Relaxed surfaces of LaFe3B4O12 (R32)

Miller indices refer to the conventional cell with roughly a = 9.6 Å, c = 7.7 Å. A slab's termination, or an adsorbate's site, needn't be the most stable one. Unless it was free, the lattice is the bulk crystal's, which may come from another functional.

A (01-12) slab with OH added as an adsorbate (B24Fe18HLa6O73, net moment 1 μB), relaxed in r2SCAN+U with the first 32 atoms held:
122
Lattice="9.6424 0 0 0 12.2566 0 0 0 26.7354" pbc="T T F"
O 6.713 0.074 6.8
O 6.707 6.201 6.811
B 7.527 1.202 6.993
B 7.522 7.329 7.001
O 6.821 2.437 7.063
O 6.818 8.565 7.068
O 8.846 1.102 7.222
O 8.841 7.227 7.229
Fe 7 4.354 7.369
Fe 6.999 10.484 7.364
O 3.801 3.309 7.985
O 3.799 9.438 7.989
O 0.64 3.366 8.331
O 0.635 9.495 8.328
La 4.872 1.37 8.466
La 4.871 7.503 8.476
B 4.272 4.393 8.599
B 4.266 10.528 8.596
Fe 0.314 1.522 8.679
B 0.048 4.506 8.692
O 5.681 4.526 8.728
O 8.269 4.572 8.716
Fe 0.312 7.652 8.683
B 0.045 10.636 8.69
O 5.675 10.675 8.716
O 8.266 10.705 8.713
O 3.596 5.491 9.088
O 0.71 5.646 9.107
O 3.588 11.623 9.086
O 0.708 11.775 9.105
O 6.706 0.701 9.891
O 6.713 6.824 9.891
O 1.998 1.504 9.958
O 1.994 7.635 9.952
O 8.799 1.82 10.176
O 8.793 7.97 10.173
B 7.438 1.788 10.283
Fe 6.969 4.9 10.32
B 7.431 7.926 10.266
Fe 6.963 11.034 10.316
B 2.733 2.563 10.467
Fe 2.189 5.632 10.475
B 2.721 8.698 10.461
Fe 2.184 11.769 10.479
O 4.085 2.384 10.63
O 4.071 8.526 10.628
O 6.766 9.036 10.711
O 6.798 2.898 10.766
O 2.073 3.699 10.862
O 2.058 9.835 10.857
O 8.516 4.966 11.465
O 8.494 11.102 11.483
O 5.475 4.891 11.62
O 5.467 11.031 11.62
La 0.127 2.907 12.105
Fe 5.243 2.893 12.127
O 0.903 5.972 12.112
O 3.407 5.985 12.105
B 4.776 5.98 12.108
B 9.171 5.98 12.109
La 0.127 9.054 12.103
Fe 5.229 9.05 12.114
O 0.881 12.111 12.125
O 3.401 12.114 12.118
B 4.773 12.113 12.134
B 9.146 12.116 12.136
O 5.473 7.067 12.599
O 5.469 0.929 12.656
O 8.522 6.999 12.749
O 8.494 0.871 12.787
O 2.049 2.127 13.364
O 2.056 8.263 13.358
O 6.787 9.049 13.48
O 6.737 2.918 13.579
O 4.057 3.447 13.563
O 4.071 9.572 13.593
Fe 2.19 6.329 13.742
Fe 2.189 0.2 13.754
B 2.716 3.262 13.754
B 2.724 9.393 13.762
Fe 6.974 7.059 13.903
Fe 6.971 0.933 14.009
B 7.432 4.028 13.981
O 8.797 3.974 14.043
B 7.438 10.154 13.957
O 8.803 10.112 14.057
O 1.996 4.325 14.276
O 6.731 5.15 14.32
O 1.994 10.454 14.277
O 6.714 11.243 14.344
O 3.599 0.338 15.123
O 0.719 6.319 15.127
O 3.582 6.49 15.12
O 0.716 0.156 15.154
O 8.265 1.224 15.549
Fe 0.33 4.278 15.53
O 5.686 7.383 15.504
O 8.283 7.4 15.503
B 0.049 7.452 15.531
Fe 0.332 10.434 15.535
O 5.694 1.201 15.642
B 0.025 1.291 15.557
B 4.282 7.569 15.617
B 4.299 1.413 15.651
La 4.858 4.454 15.712
La 4.882 10.632 15.777
O 0.641 2.433 15.885
O 0.659 8.595 15.895
O 3.798 2.525 16.188
O 3.83 8.663 16.226
Fe 7.006 7.546 16.866
Fe 7.083 1.481 17.041
O 6.761 3.453 16.978
O 8.851 4.689 16.974
O 8.851 10.828 16.979
B 7.522 4.616 17.179
O 6.872 9.423 17.173
B 7.527 10.661 17.211
O 6.672 11.735 17.38
O 6.76 5.757 17.458
O 8.011 1.563 18.598
H 8.158 0.681 18.96

A (01-12) slab with OH added as an adsorbate (B24Fe18HLa6O73, net moment 1 μB), relaxed in r2SCAN+U with the first 32 atoms held:
122
Lattice="9.6424 0 0 0 12.2566 0 0 0 26.7354" pbc="T T F"
O 6.713 0.074 6.8
O 6.707 6.201 6.811
B 7.527 1.202 6.993
B 7.522 7.329 7.001
O 6.821 2.437 7.063
O 6.818 8.565 7.068
O 8.846 1.102 7.222
O 8.841 7.227 7.229
Fe 7 4.354 7.369
Fe 6.999 10.484 7.364
O 3.801 3.309 7.985
O 3.799 9.438 7.989
O 0.64 3.366 8.331
O 0.635 9.495 8.328
La 4.872 1.37 8.466
La 4.871 7.503 8.476
B 4.272 4.393 8.599
B 4.266 10.528 8.596
Fe 0.314 1.522 8.679
B 0.048 4.506 8.692
O 5.681 4.526 8.728
O 8.269 4.572 8.716
Fe 0.312 7.652 8.683
B 0.045 10.636 8.69
O 5.675 10.675 8.716
O 8.266 10.705 8.713
O 3.596 5.491 9.088
O 0.71 5.646 9.107
O 3.588 11.623 9.086
O 0.708 11.775 9.105
O 6.706 0.701 9.891
O 6.713 6.824 9.891
O 1.997 1.503 9.921
O 1.979 7.62 9.979
O 8.802 1.836 10.187
O 8.795 7.981 10.187
B 7.436 1.799 10.279
Fe 6.985 4.893 10.322
B 7.43 7.928 10.273
Fe 6.952 11.029 10.317
B 2.738 2.562 10.415
Fe 2.195 5.629 10.479
B 2.699 8.689 10.486
Fe 2.175 11.756 10.456
O 4.084 2.38 10.585
O 4.052 8.531 10.643
O 6.767 2.906 10.725
O 6.756 9.032 10.725
O 2.088 3.698 10.811
O 2.025 9.821 10.879
O 8.498 4.937 11.509
O 8.473 11.103 11.49
O 5.473 4.906 11.606
O 5.461 11.023 11.635
O 3.382 12.111 12.036
La 0.25 2.879 12.131
Fe 5.189 2.936 12.092
O 3.413 5.989 12.107
B 4.782 5.989 12.104
Fe 5.198 9.058 12.139
B 4.748 12.117 12.093
B 9.115 12.136 12.118
O 0.85 12.16 12.081
O 0.918 5.822 12.181
B 9.187 5.925 12.154
La 0.106 9.074 12.161
O 5.44 0.955 12.577
O 5.485 7.068 12.608
O 8.465 0.877 12.789
O 8.575 6.984 12.776
O 2.036 8.156 13.378
O 2.049 2.053 13.46
O 6.758 2.959 13.519
O 4.033 3.491 13.52
O 6.759 9.074 13.504
O 4.017 9.531 13.618
Fe 2.17 0.135 13.683
B 2.673 9.319 13.746
Fe 2.225 6.217 13.767
Fe 6.886 0.95 13.914
B 7.498 4.028 13.936
Fe 6.994 7.084 13.897
B 7.369 10.199 13.994
O 8.855 3.92 14.068
O 8.734 10.169 14.097
B 2.823 3.001 14.201
O 1.864 10.377 14.159
O 6.814 5.157 14.308
O 6.626 11.28 14.385
O 2.022 4.238 14.495
O 3.678 0.162 14.851
O 3.672 6.383 15.114
O 0.707 0.171 15.212
O 0.743 6.25 15.19
O 8.224 1.253 15.538
O 5.574 1.506 15.469
O 3.351 2.491 15.534
O 5.728 7.374 15.507
O 8.296 7.357 15.519
Fe 0.304 10.407 15.543
B 9.625 1.279 15.584
Fe 0.375 4.265 15.558
La 4.967 4.313 15.559
B 0.061 7.401 15.559
B 4.315 7.495 15.623
B 4.089 1.25 15.692
O 0.661 8.544 15.902
La 4.807 10.602 15.893
O 0.609 2.421 15.993
O 3.822 8.567 16.242
Fe 6.866 1.425 16.842
Fe 7.025 7.569 16.873
O 8.878 4.664 16.967
O 8.873 10.776 17.041
O 4.068 0.775 17.112
O 6.813 3.386 17.143
B 7.543 4.59 17.225
O 6.843 9.464 17.204
B 7.545 10.695 17.235
O 6.731 11.826 17.372
H 3.2 0.942 17.494
O 6.814 5.745 17.478

A (01-12) slab with OH added as an adsorbate (B24Fe18HLa6O73, net moment 0.8 μB), relaxed in r2SCAN+U with the first 32 atoms held:
122
Lattice="9.6424 0 0 0 12.2566 0 0 0 26.7354" pbc="T T F"
O 6.713 0.074 6.8
O 6.707 6.201 6.811
B 7.527 1.202 6.993
B 7.522 7.329 7.001
O 6.821 2.437 7.063
O 6.818 8.565 7.068
O 8.846 1.102 7.222
O 8.841 7.227 7.229
Fe 7 4.354 7.369
Fe 6.999 10.484 7.364
O 3.801 3.309 7.985
O 3.799 9.438 7.989
O 0.64 3.366 8.331
O 0.635 9.495 8.328
La 4.872 1.37 8.466
La 4.871 7.503 8.476
B 4.272 4.393 8.599
B 4.266 10.528 8.596
Fe 0.314 1.522 8.679
B 0.048 4.506 8.692
O 5.681 4.526 8.728
O 8.269 4.572 8.716
Fe 0.312 7.652 8.683
B 0.045 10.636 8.69
O 5.675 10.675 8.716
O 8.266 10.705 8.713
O 3.596 5.491 9.088
O 0.71 5.646 9.107
O 3.588 11.623 9.086
O 0.708 11.775 9.105
O 6.706 0.701 9.891
O 6.713 6.824 9.891
O 2.003 1.503 9.907
O 1.973 7.62 9.985
O 8.804 1.83 10.189
O 8.793 7.985 10.184
B 7.437 1.798 10.282
Fe 6.986 4.892 10.325
B 7.428 7.93 10.268
Fe 6.953 11.03 10.316
B 2.738 2.562 10.412
Fe 2.196 5.625 10.486
B 2.696 8.69 10.487
Fe 2.174 11.759 10.451
O 4.083 2.383 10.586
O 4.048 8.531 10.643
O 6.773 2.904 10.732
O 6.75 9.034 10.712
O 2.082 3.693 10.814
O 2.024 9.824 10.879
O 8.504 4.936 11.505
O 8.476 11.105 11.489
O 5.477 4.908 11.607
O 5.458 11.022 11.63
O 3.384 12.12 12.03
La 0.241 2.878 12.142
Fe 5.188 2.935 12.1
O 3.413 5.987 12.109
B 4.782 5.989 12.104
Fe 5.195 9.061 12.136
B 4.752 12.119 12.09
B 9.115 12.141 12.117
O 0.85 12.178 12.072
O 0.921 5.818 12.19
B 9.191 5.923 12.153
La 0.105 9.07 12.159
O 5.448 0.952 12.575
O 5.485 7.072 12.602
O 8.463 0.873 12.799
O 8.575 6.984 12.77
O 2.032 8.156 13.382
O 2.036 2.062 13.475
O 6.764 2.962 13.541
O 4.046 3.472 13.514
O 6.772 9.079 13.47
O 4.01 9.535 13.621
Fe 2.18 0.144 13.665
B 2.665 9.319 13.743
Fe 2.229 6.206 13.785
Fe 6.879 0.949 13.922
B 7.504 4.035 13.949
Fe 6.994 7.087 13.888
B 7.366 10.202 13.984
O 8.861 3.927 14.081
O 8.732 10.175 14.091
O 1.85 10.386 14.136
B 2.828 3.012 14.203
O 6.821 5.169 14.314
O 6.616 11.27 14.39
O 2.049 4.245 14.517
O 3.673 0.154 14.847
O 3.7 6.387 15.107
O 0.712 0.141 15.23
O 0.75 6.307 15.196
O 5.571 1.49 15.473
O 3.346 2.48 15.541
O 5.738 7.436 15.483
O 8.311 7.415 15.509
B 0.075 7.453 15.546
Fe 0.304 10.432 15.527
O 8.206 1.191 15.561
B 9.603 1.23 15.63
Fe 0.377 4.279 15.569
La 4.959 4.294 15.554
B 4.324 7.509 15.613
B 4.08 1.241 15.69
O 0.679 8.608 15.891
La 4.803 10.597 15.902
O 0.544 2.362 16.081
O 3.81 8.566 16.244
Fe 6.847 1.422 16.859
Fe 7.027 7.575 16.86
O 8.854 4.595 17.029
O 8.873 10.819 17.004
O 4.056 0.751 17.109
O 6.768 3.377 17.171
B 7.52 4.576 17.247
O 6.865 9.468 17.208
B 7.545 10.703 17.23
O 6.794 5.749 17.435
O 6.725 11.822 17.401
H 3.19 0.924 17.493

A (01-12) slab with OH added as an adsorbate (B24Fe18HLa6O73, net moment 0.8 μB), relaxed in r2SCAN+U with the first 32 atoms held:
122
Lattice="9.6424 0 0 0 12.2566 0 0 0 26.7354" pbc="T T F"
O 6.713 0.074 6.8
O 6.707 6.201 6.811
B 7.527 1.202 6.993
B 7.522 7.329 7.001
O 6.821 2.437 7.063
O 6.818 8.565 7.068
O 8.846 1.102 7.222
O 8.841 7.227 7.229
Fe 7 4.354 7.369
Fe 6.999 10.484 7.364
O 3.801 3.309 7.985
O 3.799 9.438 7.989
O 0.64 3.366 8.331
O 0.635 9.495 8.328
La 4.872 1.37 8.466
La 4.871 7.503 8.476
B 4.272 4.393 8.599
B 4.266 10.528 8.596
Fe 0.314 1.522 8.679
B 0.048 4.506 8.692
O 5.681 4.526 8.728
O 8.269 4.572 8.716
Fe 0.312 7.652 8.683
B 0.045 10.636 8.69
O 5.675 10.675 8.716
O 8.266 10.705 8.713
O 3.596 5.491 9.088
O 0.71 5.646 9.107
O 3.588 11.623 9.086
O 0.708 11.775 9.105
O 6.706 0.701 9.891
O 6.713 6.824 9.891
O 2.022 1.498 9.914
O 2.021 7.636 9.9
O 8.809 1.843 10.194
O 8.796 7.953 10.172
B 7.447 1.797 10.276
Fe 6.964 4.891 10.323
B 7.434 7.918 10.273
Fe 6.972 11.039 10.311
B 2.735 8.695 10.432
B 2.701 2.57 10.477
Fe 2.174 5.62 10.46
Fe 2.188 11.768 10.467
O 4.085 8.521 10.619
O 4.056 2.426 10.663
O 6.776 2.903 10.734
O 6.786 9.032 10.735
O 2.073 9.826 10.835
O 2.002 3.688 10.874
O 8.491 4.99 11.491
O 8.504 11.103 11.467
O 5.469 4.887 11.636
O 5.487 11.018 11.622
O 0.858 6.104 12.043
O 3.394 5.981 12.065
B 4.761 5.975 12.108
B 9.129 6.034 12.103
La 0.139 9.039 12.078
Fe 5.241 9.033 12.107
O 0.916 12.035 12.117
O 3.424 12.103 12.095
B 4.792 12.109 12.106
B 9.186 12.096 12.117
Fe 5.245 2.927 12.153
La 0.067 2.988 12.265
O 5.492 0.939 12.597
O 5.455 7.059 12.609
O 8.563 0.853 12.79
O 8.46 7.018 12.777
O 2.067 2.054 13.346
O 2.038 8.249 13.341
O 6.848 2.937 13.498
O 6.734 9.045 13.546
O 4.046 9.56 13.564
Fe 2.224 0.152 13.719
B 2.693 3.236 13.663
O 4.056 3.393 13.661
Fe 2.166 6.306 13.678
B 2.702 9.371 13.746
Fe 6.984 0.933 13.903
Fe 6.919 6.989 13.943
O 1.865 4.301 13.95
B 7.435 10.144 13.953
O 8.802 10.076 14.036
B 7.438 4.058 14.073
O 8.794 4.062 14.211
O 1.97 10.43 14.264
O 6.746 11.261 14.327
O 6.632 5.113 14.433
O 3.622 6.446 14.989
O 3.658 0.21 15.083
O 0.721 6.361 15.1
O 0.732 0.137 15.152
O 5.715 1.244 15.471
O 8.278 1.207 15.549
O 8.265 7.39 15.54
B 0.026 7.461 15.525
O 5.646 7.495 15.526
Fe 0.323 10.433 15.508
B 0.036 1.262 15.566
B 4.31 1.291 15.641
B 4.221 7.536 15.564
Fe 0.527 4.375 15.725
La 4.912 10.454 15.706
O 0.644 2.39 15.934
La 4.607 4.384 15.927
O 0.634 8.61 15.894
O 3.677 8.599 16.164
O 3.814 2.268 16.384
O 2.251 4.486 16.734
Fe 6.978 1.46 16.871
Fe 6.973 7.558 16.878
O 8.806 4.631 17.042
O 8.859 10.842 16.951
H 2.237 3.609 17.143
O 6.754 3.356 17.199
B 7.479 4.577 17.236
O 6.846 9.497 17.18
B 7.536 10.733 17.225
O 6.703 5.734 17.433
O 6.751 11.865 17.448

A (01-12) slab with OH added as an adsorbate (B24Fe18HLa6O73, net moment 1 μB), relaxed in r2SCAN+U with the first 32 atoms held:
122
Lattice="9.6424 0 0 0 12.2566 0 0 0 26.7354" pbc="T T F"
O 6.713 0.074 6.8
O 6.707 6.201 6.811
B 7.527 1.202 6.993
B 7.522 7.329 7.001
O 6.821 2.437 7.063
O 6.818 8.565 7.068
O 8.846 1.102 7.222
O 8.841 7.227 7.229
Fe 7 4.354 7.369
Fe 6.999 10.484 7.364
O 3.801 3.309 7.985
O 3.799 9.438 7.989
O 0.64 3.366 8.331
O 0.635 9.495 8.328
La 4.872 1.37 8.466
La 4.871 7.503 8.476
B 4.272 4.393 8.599
B 4.266 10.528 8.596
Fe 0.314 1.522 8.679
B 0.048 4.506 8.692
O 5.681 4.526 8.728
O 8.269 4.572 8.716
Fe 0.312 7.652 8.683
B 0.045 10.636 8.69
O 5.675 10.675 8.716
O 8.266 10.705 8.713
O 3.596 5.491 9.088
O 0.71 5.646 9.107
O 3.588 11.623 9.086
O 0.708 11.775 9.105
O 6.706 0.701 9.891
O 6.713 6.824 9.891
O 2 1.508 9.955
O 1.974 7.632 9.986
O 8.791 1.835 10.173
O 8.783 7.997 10.151
B 7.429 1.796 10.275
Fe 6.975 4.899 10.317
B 7.424 7.933 10.253
Fe 6.99 11.03 10.307
B 2.724 2.571 10.467
Fe 2.183 5.634 10.495
B 2.7 8.702 10.481
Fe 2.173 11.758 10.469
O 4.075 2.404 10.637
O 4.053 8.54 10.63
O 6.77 2.902 10.742
O 6.742 9.04 10.681
O 2.053 3.699 10.873
O 2.031 9.831 10.888
O 8.557 4.876 11.441
O 8.555 11.054 11.451
O 5.475 4.913 11.629
O 5.484 11.042 11.613
La 0.147 2.851 12.119
Fe 5.236 2.931 12.119
B 9.15 5.93 12.081
O 3.382 5.964 12.138
B 4.75 5.987 12.126
La 0.116 8.948 12.141
Fe 5.227 9.06 12.096
O 3.411 12.107 12.11
B 4.781 12.118 12.113
B 9.172 12.086 12.103
O 0.903 12.171 12.105
O 0.88 5.994 12.155
O 5.462 0.949 12.627
O 8.417 6.944 12.619
O 5.429 7.087 12.615
O 8.482 0.826 12.743
O 2.091 2.139 13.4
O 2.091 8.239 13.393
O 6.802 9.08 13.417
O 6.791 2.915 13.54
O 4.088 3.472 13.599
O 4.084 9.589 13.606
Fe 2.242 0.205 13.734
B 2.75 3.279 13.792
Fe 2.165 6.33 13.834
B 2.744 9.382 13.768
Fe 6.966 0.916 13.92
Fe 6.958 7.077 13.88
B 7.453 10.171 13.92
B 7.47 4.026 13.972
O 8.82 10.155 14.019
O 8.836 3.972 14.083
O 1.991 10.454 14.244
O 2.012 4.332 14.325
O 6.76 5.137 14.319
O 6.725 11.252 14.327
O 0.754 0.127 15.14
O 3.608 0.317 15.142
O 3.642 6.456 15.157
O 8.299 7.601 15.206
O 0.736 6.328 15.315
O 8.305 1.199 15.5
B 0.067 1.266 15.544
Fe 0.384 10.426 15.473
O 5.712 1.17 15.565
B 4.308 1.396 15.643
Fe 0.373 4.257 15.566
O 5.743 7.365 15.569
B 4.343 7.536 15.67
La 4.944 4.487 15.772
B 9.617 7.433 15.843
O 0.731 8.67 15.827
La 4.952 10.546 15.788
O 0.674 2.397 15.905
O 3.871 2.516 16.21
O 3.843 8.636 16.237
Fe 7.255 7.47 16.751
Fe 7.064 1.381 16.887
O 8.966 10.818 16.912
O 6.916 9.503 17.007
O 8.918 4.608 17.101
O 6.9 3.253 17.204
B 7.567 4.487 17.243
B 7.623 10.675 17.164
O 6.739 5.596 17.295
O 9.092 7.191 17.298
H 9.132 6.203 17.449
O 6.887 11.824 17.481

A (01-12) slab with OH added as an adsorbate (B24Fe18HLa6O73, net moment 1 μB), relaxed in r2SCAN+U with the first 32 atoms held:
122
Lattice="9.6424 0 0 0 12.2566 0 0 0 26.7354" pbc="T T F"
O 6.713 0.074 6.8
O 6.707 6.201 6.811
B 7.527 1.202 6.993
B 7.522 7.329 7.001
O 6.821 2.437 7.063
O 6.818 8.565 7.068
O 8.846 1.102 7.222
O 8.841 7.227 7.229
Fe 7 4.354 7.369
Fe 6.999 10.484 7.364
O 3.801 3.309 7.985
O 3.799 9.438 7.989
O 0.64 3.366 8.331
O 0.635 9.495 8.328
La 4.872 1.37 8.466
La 4.871 7.503 8.476
B 4.272 4.393 8.599
B 4.266 10.528 8.596
Fe 0.314 1.522 8.679
B 0.048 4.506 8.692
O 5.681 4.526 8.728
O 8.269 4.572 8.716
Fe 0.312 7.652 8.683
B 0.045 10.636 8.69
O 5.675 10.675 8.716
O 8.266 10.705 8.713
O 3.596 5.491 9.088
O 0.71 5.646 9.107
O 3.588 11.623 9.086
O 0.708 11.775 9.105
O 6.706 0.701 9.891
O 6.713 6.824 9.891
O 2.001 1.504 9.955
O 1.99 7.635 9.959
O 8.8 1.816 10.177
O 8.792 7.973 10.171
B 7.439 1.786 10.286
Fe 6.972 4.901 10.322
B 7.429 7.928 10.263
Fe 6.963 11.034 10.317
B 2.735 2.563 10.466
Fe 2.188 5.63 10.476
B 2.719 8.699 10.464
Fe 2.183 11.771 10.478
O 4.087 2.385 10.629
O 4.069 8.527 10.629
O 6.762 9.038 10.704
O 6.803 2.896 10.776
O 2.073 3.697 10.864
O 2.058 9.837 10.86
O 8.52 4.964 11.465
O 8.491 11.107 11.488
O 5.478 4.889 11.621
O 5.464 11.032 11.62
La 0.126 2.9 12.103
Fe 5.245 2.89 12.128
O 0.909 5.961 12.117
O 3.411 5.982 12.107
B 4.78 5.978 12.107
B 9.177 5.976 12.111
La 0.126 9.056 12.099
Fe 5.226 9.054 12.114
O 0.878 12.124 12.123
O 3.401 12.117 12.118
B 4.773 12.114 12.136
B 9.142 12.123 12.142
O 5.477 7.068 12.592
O 5.47 0.929 12.66
O 8.53 6.998 12.748
O 8.491 0.872 12.802
O 2.041 2.127 13.379
O 2.056 8.258 13.359
O 6.796 9.051 13.461
O 6.729 2.921 13.598
O 4.052 3.445 13.556
O 4.068 9.573 13.596
Fe 2.203 6.329 13.742
Fe 2.193 0.197 13.75
B 2.714 3.258 13.764
B 2.723 9.391 13.76
Fe 6.977 7.063 13.895
B 7.441 10.155 13.947
Fe 6.965 0.935 14.03
B 7.433 4.031 13.985
O 8.799 3.97 14.044
O 8.806 10.113 14.054
O 2.002 4.324 14.293
O 6.737 5.158 14.315
O 1.978 10.452 14.26
O 6.715 11.239 14.34
O 3.595 0.316 15.121
O 0.729 6.326 15.13
O 3.599 6.489 15.114
O 0.722 0.153 15.167
Fe 0.335 4.282 15.526
O 5.697 7.409 15.487
O 8.291 7.413 15.49
B 0.051 7.457 15.521
Fe 0.336 10.436 15.525
O 8.265 1.209 15.573
B 0.019 1.281 15.574
B 4.292 1.397 15.647
B 4.292 7.574 15.611
O 5.683 1.187 15.651
La 4.862 4.434 15.705
La 4.905 10.632 15.797
O 0.633 2.428 15.903
O 0.672 8.6 15.882
O 3.779 2.512 16.169
O 3.832 8.662 16.227
O 6.762 3.475 16.939
Fe 7.013 7.548 16.86
O 8.855 4.694 16.968
O 8.86 10.815 16.965
Fe 7.08 1.479 17.066
B 7.52 4.627 17.164
O 6.891 9.405 17.194
B 7.536 10.649 17.215
O 6.681 11.714 17.379
O 6.769 5.771 17.456
O 7.844 1.618 18.709
H 7.98 0.765 19.136

A (01-12) slab with OH added as an adsorbate (B24Fe18HLa6O73, net moment 0.9 μB), relaxed in r2SCAN+U with the first 32 atoms held:
122
Lattice="9.6424 0 0 0 12.2566 0 0 0 26.7354" pbc="T T F"
O 6.713 0.074 6.8
O 6.707 6.201 6.811
B 7.527 1.202 6.993
B 7.522 7.329 7.001
O 6.821 2.437 7.063
O 6.818 8.565 7.068
O 8.846 1.102 7.222
O 8.841 7.227 7.229
Fe 7 4.354 7.369
Fe 6.999 10.484 7.364
O 3.801 3.309 7.985
O 3.799 9.438 7.989
O 0.64 3.366 8.331
O 0.635 9.495 8.328
La 4.872 1.37 8.466
La 4.871 7.503 8.476
B 4.272 4.393 8.599
B 4.266 10.528 8.596
Fe 0.314 1.522 8.679
B 0.048 4.506 8.692
O 5.681 4.526 8.728
O 8.269 4.572 8.716
Fe 0.312 7.652 8.683
B 0.045 10.636 8.69
O 5.675 10.675 8.716
O 8.266 10.705 8.713
O 3.596 5.491 9.088
O 0.71 5.646 9.107
O 3.588 11.623 9.086
O 0.708 11.775 9.105
O 6.706 0.701 9.891
O 6.713 6.824 9.891
O 2.001 7.635 9.949
O 1.991 1.506 9.97
O 8.797 1.816 10.172
O 8.795 7.969 10.176
B 7.436 1.787 10.28
Fe 6.974 4.904 10.32
B 7.433 7.924 10.274
Fe 6.961 11.032 10.32
B 2.734 2.564 10.467
Fe 2.188 5.636 10.47
B 2.725 8.698 10.463
Fe 2.182 11.767 10.48
O 4.086 2.382 10.623
O 4.075 8.527 10.633
O 6.774 9.033 10.735
O 6.8 2.9 10.762
O 2.08 3.703 10.865
O 2.06 9.833 10.859
O 8.519 4.969 11.471
O 8.485 11.108 11.493
O 5.478 4.892 11.618
O 5.465 11.03 11.622
La 0.129 2.896 12.079
Fe 5.245 2.892 12.116
O 0.909 5.974 12.11
O 3.414 5.986 12.101
B 4.785 5.982 12.109
B 9.176 5.985 12.11
La 0.127 9.065 12.108
Fe 5.226 9.051 12.129
O 0.876 12.106 12.13
O 3.399 12.115 12.118
B 4.772 12.113 12.135
B 9.14 12.12 12.147
O 5.478 7.067 12.608
O 5.468 0.932 12.652
O 8.495 0.876 12.801
O 8.53 7.005 12.752
O 2.034 2.115 13.37
O 2.059 8.262 13.359
O 4.042 3.443 13.546
O 6.768 9.046 13.532
O 6.736 2.92 13.564
O 4.065 9.586 13.589
Fe 2.218 6.34 13.722
Fe 2.193 0.182 13.755
B 2.707 3.243 13.753
B 2.725 9.397 13.767
Fe 6.982 7.057 13.918
Fe 6.959 0.944 14.025
O 8.81 3.945 14.04
B 7.442 4.02 13.967
B 7.436 10.159 13.972
O 8.801 10.11 14.067
O 1.987 4.315 14.27
O 6.753 5.146 14.293
O 1.975 10.448 14.278
O 6.721 11.26 14.337
O 3.602 0.316 15.112
O 0.734 6.263 15.124
O 3.589 6.471 15.105
O 0.724 0.205 15.172
B 0.02 1.322 15.549
Fe 0.362 4.299 15.485
O 8.293 7.347 15.494
B 0.051 7.404 15.531
O 5.678 1.247 15.627
O 8.279 1.289 15.561
B 4.284 1.411 15.629
O 5.705 7.273 15.557
B 4.31 7.531 15.624
Fe 0.332 10.398 15.554
La 4.888 4.417 15.686
La 4.916 10.637 15.817
O 0.678 2.48 15.867
O 0.669 8.532 15.892
O 3.745 2.519 16.149
O 3.877 8.644 16.206
O 6.817 3.533 16.884
O 8.934 4.719 16.912
Fe 7.051 7.546 16.892
O 8.864 10.758 17.009
Fe 7.081 1.465 17.076
B 7.583 4.646 17.16
O 6.872 9.387 17.196
B 7.531 10.637 17.217
O 6.668 11.702 17.312
O 6.936 5.798 17.582
O 7.783 1.672 18.741
H 7.942 0.864 19.237
